Relaxed surfaces of Bi4Ga5Rh3O18 (P2)

Miller indices refer to the conventional cell with roughly a = 8.4 Å, b = 6.0 Å, c = 8.0 Å, beta = 90.1°. A slab's termination, or an adsorbate's site, needn't be the most stable one. Unless it was free, the lattice is the bulk crystal's, which may come from another functional.

A (010) slab (8 Bi, 10 Ga, 36 O and 6 Rh atoms), relaxed in r2SCAN with the first 20 atoms held:
60
Lattice="7.9673 0 0 -0.0499 8.2603 0 0 0 25.5847" pbc="T T F"
O 2.936 1.46 6.161
O 4.996 6.81 6.16
O 6.757 2.524 6.34
O 1.158 5.747 6.349
Ga 3.989 0.002 6.447
Rh -0.025 4.134 6.37
Bi 1.431 1.31 7.65
Bi 6.495 6.956 7.655
O 5.204 0.626 7.814
O 1.153 3.524 7.794
O 6.765 4.742 7.795
O 2.718 7.635 7.808
Bi 5.387 2.781 7.883
Bi 2.533 5.481 7.883
Rh 3.984 0 9.311
O 2.853 1.692 9.264
O 6.952 2.318 9.331
O 0.966 5.942 9.331
O 5.065 6.568 9.264
Rh -0.025 4.13 9.397
O 4.014 4.086 10.68
Ga 2.785 2.776 10.791
Ga 5.132 5.497 10.811
O 2.914 7.418 10.845
O 5.065 0.729 10.865
Ga 6.81 1.322 10.893
O 1.05 3.415 10.901
O 6.89 4.934 10.883
Ga 1.144 6.88 10.936
O 0.075 0.028 11.227
O 2.897 1.658 12.262
Ga 3.937 8.218 12.259
O 6.921 2.389 12.422
Rh -0.021 4.158 12.429
O 4.989 6.484 12.391
O 1.071 5.858 12.499
Bi 1.298 1.353 13.646
O 5.165 0.561 13.806
Bi 5.311 2.761 13.808
Bi 6.533 6.898 13.83
O 2.783 7.625 13.787
O 1.202 3.492 13.883
Bi 2.677 5.451 13.956
O 6.766 4.727 14.085
O 2.952 1.763 14.941
O 6.859 2.364 15.322
O 4.98 6.583 15.338
Rh 3.865 0.099 15.359
O 1.194 5.737 15.496
Rh 0.12 4.011 15.578
O 4.043 4.072 16.038
Ga 5.437 5.133 16.38
Ga 0.938 7.236 16.514
Ga 6.326 1.157 16.568
Ga 2.989 2.637 16.593
O 7.25 7.926 16.564
O 2.421 8.116 16.791
O 4.579 1.329 16.931
O 1.285 3.065 16.969
O 7.016 4.82 17.081
